Relaxed structures from a DFT study of CHCHCCH adsorbed on Ru(10-15)

They can include metastable forms and reference structures, such as a clean host or a free molecule. Learned potentials proposed many of the starting structures, and made any amorphous part.

A slab (C4H3Ru80), relaxed in rev-vdW-DF2 with the first 40 atoms held:
87
Lattice="12.5651 0 0 -1.1695 10.7792 0 0 0 22.5" pbc="T T F"
Ru 6.883 0.747 6
Ru 6.591 3.442 6
Ru 6.299 6.136 6
Ru 6.006 8.831 6
Ru 0.308 0.034 6.134
Ru 0.016 2.728 6.134
Ru -0.276 5.423 6.134
Ru -0.569 8.118 6.134
Ru 4.544 1.856 6.804
Ru 4.252 4.551 6.804
Ru 3.96 7.246 6.804
Ru 3.667 9.941 6.804
Ru 10.535 1.143 6.937
Ru 10.242 3.838 6.937
Ru 9.95 6.533 6.937
Ru 9.657 9.227 6.937
Ru 2.498 0.271 7.607
Ru 2.205 2.966 7.607
Ru 1.913 5.661 7.607
Ru 1.621 8.355 7.607
Ru 8.196 2.252 7.741
Ru 7.903 4.947 7.741
Ru 7.611 7.642 7.741
Ru 7.318 10.337 7.741
Ru 0.159 1.381 8.411
Ru -0.134 4.075 8.411
Ru -0.426 6.77 8.411
Ru -0.718 9.465 8.411
Ru 6.149 0.667 8.544
Ru 5.857 3.362 8.544
Ru 5.564 6.057 8.544
Ru 5.272 8.752 8.544
Ru 10.385 2.49 9.214
Ru 10.092 5.185 9.214
Ru 9.8 7.88 9.214
Ru 9.508 10.574 9.214
Ru 3.81 1.777 9.348
Ru 3.518 4.471 9.348
Ru 3.225 7.166 9.348
Ru 2.933 9.861 9.348
Ru 8.348 0.903 10.018
Ru 8.053 3.595 10.022
Ru 7.759 6.294 10.013
Ru 7.468 8.99 10.013
Ru 1.764 0.198 10.118
Ru 1.479 2.883 10.117
Ru 1.181 5.589 10.109
Ru 0.892 8.282 10.109
Ru 6.007 2.006 10.777
Ru 5.696 4.716 10.794
Ru 5.428 7.404 10.794
Ru 5.113 10.088 10.79
Ru 11.68 3.996 10.942
Ru 11.394 6.688 10.939
Ru 11.091 9.383 10.939
Ru 11.965 1.31 10.951
Ru 3.922 0.419 11.639
Ru 3.634 3.117 11.647
Ru 3.337 5.807 11.649
Ru 3.045 8.518 11.647
Ru 9.353 5.121 11.731
Ru 9.043 7.797 11.738
Ru 9.627 2.387 11.799
Ru 8.746 10.487 11.751
Ru 1.59 1.525 12.34
Ru 1.295 4.228 12.313
Ru 1.04 6.965 12.317
Ru 0.685 9.621 12.329
Ru 7.597 0.754 12.515
Ru 7.262 3.569 12.538
Ru 6.948 6.217 12.474
Ru 6.664 8.92 12.479
Ru 11.914 2.686 13.136
Ru 11.637 5.333 13.102
Ru 11.318 8.043 13.079
Ru 11.026 10.732 13.087
Ru 5.225 1.933 13.242
Ru 4.975 4.676 13.236
Ru 4.726 7.327 13.22
Ru 4.393 9.969 13.232
C 9.413 3.257 13.675
C 7.299 2.007 14.085
C 10.531 3.99 14.167
C 8.236 3.016 14.47
H 6.465 1.855 14.86
H 10.56 4.189 15.257
H 8.09 3.594 15.394

A slab (C4H3Ru80), relaxed in rev-vdW-DF2 with the first 40 atoms held:
87
Lattice="12.5651 0 0 -1.1695 10.7792 0 0 0 22.5" pbc="T T F"
Ru 6.883 0.747 6
Ru 6.591 3.442 6
Ru 6.299 6.136 6
Ru 6.006 8.831 6
Ru 0.308 0.034 6.134
Ru 0.016 2.728 6.134
Ru -0.276 5.423 6.134
Ru -0.569 8.118 6.134
Ru 4.544 1.856 6.804
Ru 4.252 4.551 6.804
Ru 3.96 7.246 6.804
Ru 3.667 9.941 6.804
Ru 10.535 1.143 6.937
Ru 10.242 3.838 6.937
Ru 9.95 6.533 6.937
Ru 9.657 9.227 6.937
Ru 2.498 0.271 7.607
Ru 2.205 2.966 7.607
Ru 1.913 5.661 7.607
Ru 1.621 8.355 7.607
Ru 8.196 2.252 7.741
Ru 7.903 4.947 7.741
Ru 7.611 7.642 7.741
Ru 7.318 10.337 7.741
Ru 0.159 1.381 8.411
Ru -0.134 4.075 8.411
Ru -0.426 6.77 8.411
Ru -0.718 9.465 8.411
Ru 6.149 0.667 8.544
Ru 5.857 3.362 8.544
Ru 5.564 6.057 8.544
Ru 5.272 8.752 8.544
Ru 10.385 2.49 9.214
Ru 10.092 5.185 9.214
Ru 9.8 7.88 9.214
Ru 9.508 10.574 9.214
Ru 3.81 1.777 9.348
Ru 3.518 4.471 9.348
Ru 3.225 7.166 9.348
Ru 2.933 9.861 9.348
Ru 8.349 0.906 10.014
Ru 8.05 3.602 10.007
Ru 7.763 6.292 10.015
Ru 7.474 8.991 10.017
Ru 1.764 0.19 10.119
Ru 1.467 2.896 10.108
Ru 1.176 5.577 10.124
Ru 0.886 8.277 10.125
Ru 5.999 2.014 10.8
Ru 5.707 4.709 10.8
Ru 5.415 7.407 10.804
Ru 5.125 10.099 10.805
Ru 11.67 3.995 10.94
Ru 11.099 9.372 10.941
Ru 11.98 1.3 10.953
Ru 11.375 6.692 10.956
Ru 3.921 0.419 11.646
Ru 3.633 3.122 11.636
Ru 3.332 5.816 11.638
Ru 3.042 8.511 11.643
Ru 9.618 2.41 11.73
Ru 9.332 5.087 11.739
Ru 9.004 7.777 11.803
Ru 8.737 10.502 11.773
Ru 1.623 1.563 12.311
Ru 1.289 4.238 12.334
Ru 1.007 6.907 12.338
Ru 0.696 9.623 12.349
Ru 7.526 0.832 12.477
Ru 7.252 3.515 12.473
Ru 6.934 6.184 12.479
Ru 6.658 8.896 12.493
Ru 11.856 2.597 13.142
Ru 11.608 5.342 13.088
Ru 11.222 8.033 13.104
Ru 11.118 10.752 13.147
Ru 5.304 1.938 13.232
Ru 5.007 4.627 13.233
Ru 4.708 7.322 13.232
Ru 4.42 10.028 13.233
C 9.196 9.951 13.724
C 9.197 8.509 13.765
C 11.26 1.367 14.632
H 8.883 7.967 14.673
C 10.774 0.046 14.801
H 11.626 1.835 15.566
H 9.729 10.36 15.791

A slab (C4H3Ru80), relaxed in rev-vdW-DF2 with the first 40 atoms held:
87
Lattice="12.5651 0 0 -1.1695 10.7792 0 0 0 22.5" pbc="T T F"
Ru 6.883 0.747 6
Ru 6.591 3.442 6
Ru 6.299 6.136 6
Ru 6.006 8.831 6
Ru 0.308 0.034 6.134
Ru 0.016 2.728 6.134
Ru -0.276 5.423 6.134
Ru -0.569 8.118 6.134
Ru 4.544 1.856 6.804
Ru 4.252 4.551 6.804
Ru 3.96 7.246 6.804
Ru 3.667 9.941 6.804
Ru 10.535 1.143 6.937
Ru 10.242 3.838 6.937
Ru 9.95 6.533 6.937
Ru 9.657 9.227 6.937
Ru 2.498 0.271 7.607
Ru 2.205 2.966 7.607
Ru 1.913 5.661 7.607
Ru 1.621 8.355 7.607
Ru 8.196 2.252 7.741
Ru 7.903 4.947 7.741
Ru 7.611 7.642 7.741
Ru 7.318 10.337 7.741
Ru 0.159 1.381 8.411
Ru -0.134 4.075 8.411
Ru -0.426 6.77 8.411
Ru -0.718 9.465 8.411
Ru 6.149 0.667 8.544
Ru 5.857 3.362 8.544
Ru 5.564 6.057 8.544
Ru 5.272 8.752 8.544
Ru 10.385 2.49 9.214
Ru 10.092 5.185 9.214
Ru 9.8 7.88 9.214
Ru 9.508 10.574 9.214
Ru 3.81 1.777 9.348
Ru 3.518 4.471 9.348
Ru 3.225 7.166 9.348
Ru 2.933 9.861 9.348
Ru 8.339 0.907 10.005
Ru 8.058 3.602 10.02
Ru 7.756 6.295 10.015
Ru 7.465 8.993 10.012
Ru 1.758 0.2 10.114
Ru 1.472 2.883 10.124
Ru 1.177 5.587 10.12
Ru 0.887 8.275 10.115
Ru 6 2.008 10.802
Ru 5.712 4.721 10.81
Ru 5.41 7.402 10.792
Ru 5.119 10.105 10.802
Ru 11.965 1.296 10.94
Ru 11.397 6.673 10.934
Ru 11.656 3.986 10.954
Ru 11.103 9.373 10.952
Ru 3.919 0.424 11.641
Ru 3.631 3.118 11.643
Ru 3.338 5.813 11.639
Ru 9.626 2.393 11.737
Ru 9.029 7.834 11.731
Ru 3.05 8.505 11.653
Ru 8.741 10.5 11.729
Ru 9.316 5.082 11.797
Ru 1.581 1.546 12.333
Ru 1.256 4.23 12.336
Ru 0.986 6.935 12.345
Ru 0.725 9.629 12.317
Ru 7.551 0.815 12.474
Ru 7.229 3.48 12.479
Ru 6.651 8.927 12.473
Ru 6.992 6.183 12.575
Ru 11.89 2.635 13.092
Ru 11.603 5.323 13.103
Ru 11.368 8.03 13.149
Ru 10.973 10.664 13.143
Ru 5.3 1.931 13.235
Ru 5.004 4.626 13.235
Ru 4.734 7.32 13.227
Ru 4.428 10.019 13.235
C 8.87 5.937 13.687
C 9.286 7.307 13.689
H 8.796 5.352 14.618
C 10.378 9.404 14.621
C 9.8 8.113 14.767
H 10.767 9.832 15.564
H 9.864 7.631 15.755

A slab (C4H3Ru80), relaxed in rev-vdW-DF2 with the first 40 atoms held:
87
Lattice="12.5651 0 0 -1.1695 10.7792 0 0 0 22.5" pbc="T T F"
Ru 6.883 0.747 6
Ru 6.591 3.442 6
Ru 6.299 6.136 6
Ru 6.006 8.831 6
Ru 0.308 0.034 6.134
Ru 0.016 2.728 6.134
Ru -0.276 5.423 6.134
Ru -0.569 8.118 6.134
Ru 4.544 1.856 6.804
Ru 4.252 4.551 6.804
Ru 3.96 7.246 6.804
Ru 3.667 9.941 6.804
Ru 10.535 1.143 6.937
Ru 10.242 3.838 6.937
Ru 9.95 6.533 6.937
Ru 9.657 9.227 6.937
Ru 2.498 0.271 7.607
Ru 2.205 2.966 7.607
Ru 1.913 5.661 7.607
Ru 1.621 8.355 7.607
Ru 8.196 2.252 7.741
Ru 7.903 4.947 7.741
Ru 7.611 7.642 7.741
Ru 7.318 10.337 7.741
Ru 0.159 1.381 8.411
Ru -0.134 4.075 8.411
Ru -0.426 6.77 8.411
Ru -0.718 9.465 8.411
Ru 6.149 0.667 8.544
Ru 5.857 3.362 8.544
Ru 5.564 6.057 8.544
Ru 5.272 8.752 8.544
Ru 10.385 2.49 9.214
Ru 10.092 5.185 9.214
Ru 9.8 7.88 9.214
Ru 9.508 10.574 9.214
Ru 3.81 1.777 9.348
Ru 3.518 4.471 9.348
Ru 3.225 7.166 9.348
Ru 2.933 9.861 9.348
Ru 8.345 0.91 10.02
Ru 8.042 3.594 10.004
Ru 7.771 6.287 10.025
Ru 7.467 8.989 10.01
Ru 1.77 0.192 10.114
Ru 1.476 2.878 10.108
Ru 1.181 5.589 10.105
Ru 0.892 8.274 10.116
Ru 6.011 2.018 10.798
Ru 5.688 4.724 10.789
Ru 5.422 7.415 10.792
Ru 5.111 10.094 10.778
Ru 11.968 1.296 10.946
Ru 11.376 6.674 10.938
Ru 11.092 9.384 10.932
Ru 11.698 3.991 10.955
Ru 3.936 0.417 11.63
Ru 3.631 3.127 11.63
Ru 3.343 5.824 11.641
Ru 3.054 8.526 11.646
Ru 9.038 7.794 11.74
Ru 8.772 10.468 11.733
Ru 9.696 2.365 11.803
Ru 9.345 5.116 11.772
Ru 1.603 1.524 12.337
Ru 1.342 4.234 12.304
Ru 0.992 6.924 12.331
Ru 0.692 9.614 12.321
Ru 7.566 0.864 12.534
Ru 6.941 6.244 12.472
Ru 6.674 8.924 12.467
Ru 7.157 3.55 12.595
Ru 12.039 2.698 13.142
Ru 11.661 5.336 13.147
Ru 11.301 8.054 13.08
Ru 11.021 10.718 13.092
Ru 5.241 1.936 13.234
Ru 4.987 4.657 13.236
Ru 4.722 7.351 13.226
Ru 4.448 10.041 13.223
C 9.071 3.659 13.426
C 8.6 2.313 13.683
C 9.936 4.374 14.384
C 11.214 3.812 14.639
H 8.804 1.907 14.684
H 9.442 5.061 15.082
H 11.693 3.988 15.613

A slab (C4H3Ru80), relaxed in rev-vdW-DF2 with the first 40 atoms held:
87
Lattice="12.5651 0 0 -1.1695 10.7792 0 0 0 22.5" pbc="T T F"
Ru 6.883 0.747 6
Ru 6.591 3.442 6
Ru 6.299 6.136 6
Ru 6.006 8.831 6
Ru 0.308 0.034 6.134
Ru 0.016 2.728 6.134
Ru -0.276 5.423 6.134
Ru -0.569 8.118 6.134
Ru 4.544 1.856 6.804
Ru 4.252 4.551 6.804
Ru 3.96 7.246 6.804
Ru 3.667 9.941 6.804
Ru 10.535 1.143 6.937
Ru 10.242 3.838 6.937
Ru 9.95 6.533 6.937
Ru 9.657 9.227 6.937
Ru 2.498 0.271 7.607
Ru 2.205 2.966 7.607
Ru 1.913 5.661 7.607
Ru 1.621 8.355 7.607
Ru 8.196 2.252 7.741
Ru 7.903 4.947 7.741
Ru 7.611 7.642 7.741
Ru 7.318 10.337 7.741
Ru 0.159 1.381 8.411
Ru -0.134 4.075 8.411
Ru -0.426 6.77 8.411
Ru -0.718 9.465 8.411
Ru 6.149 0.667 8.544
Ru 5.857 3.362 8.544
Ru 5.564 6.057 8.544
Ru 5.272 8.752 8.544
Ru 10.385 2.49 9.214
Ru 10.092 5.185 9.214
Ru 9.8 7.88 9.214
Ru 9.508 10.574 9.214
Ru 3.81 1.777 9.348
Ru 3.518 4.471 9.348
Ru 3.225 7.166 9.348
Ru 2.933 9.861 9.348
Ru 8.357 0.901 10.022
Ru 8.052 3.595 10.014
Ru 7.755 6.297 10.007
Ru 7.479 8.997 10.025
Ru 1.763 0.193 10.118
Ru 1.465 2.883 10.122
Ru 1.181 5.573 10.112
Ru 0.885 8.276 10.123
Ru 5.995 2.015 10.805
Ru 5.705 4.711 10.802
Ru 5.412 7.409 10.804
Ru 5.121 10.1 10.798
Ru 11.67 4.003 10.945
Ru 11.381 6.68 10.944
Ru 11.098 9.397 10.943
Ru 11.964 1.301 10.959
Ru 3.925 0.435 11.638
Ru 3.63 3.116 11.632
Ru 3.34 5.814 11.641
Ru 3.038 8.504 11.643
Ru 9.622 2.418 11.741
Ru 9.305 5.091 11.733
Ru 9.007 7.772 11.748
Ru 8.706 10.478 11.854
Ru 1.574 1.546 12.344
Ru 1.316 4.215 12.321
Ru 1.002 6.908 12.325
Ru 0.736 9.634 12.345
Ru 7.519 0.837 12.483
Ru 7.243 3.509 12.475
Ru 6.939 6.197 12.477
Ru 6.633 8.904 12.484
Ru 11.903 2.699 13.084
Ru 11.511 5.361 13.137
Ru 11.427 8.07 13.124
Ru 10.989 10.727 13.094
Ru 5.298 1.941 13.239
Ru 5.006 4.627 13.234
Ru 4.703 7.322 13.235
Ru 4.41 10.023 13.229
C 9.468 7.669 13.756
C 9.087 10.182 13.91
C 10.22 6.525 14.192
C 9.486 8.922 14.477
H 9.919 0.159 14.634
H 10.289 6.303 15.277
H 9.723 8.893 15.553
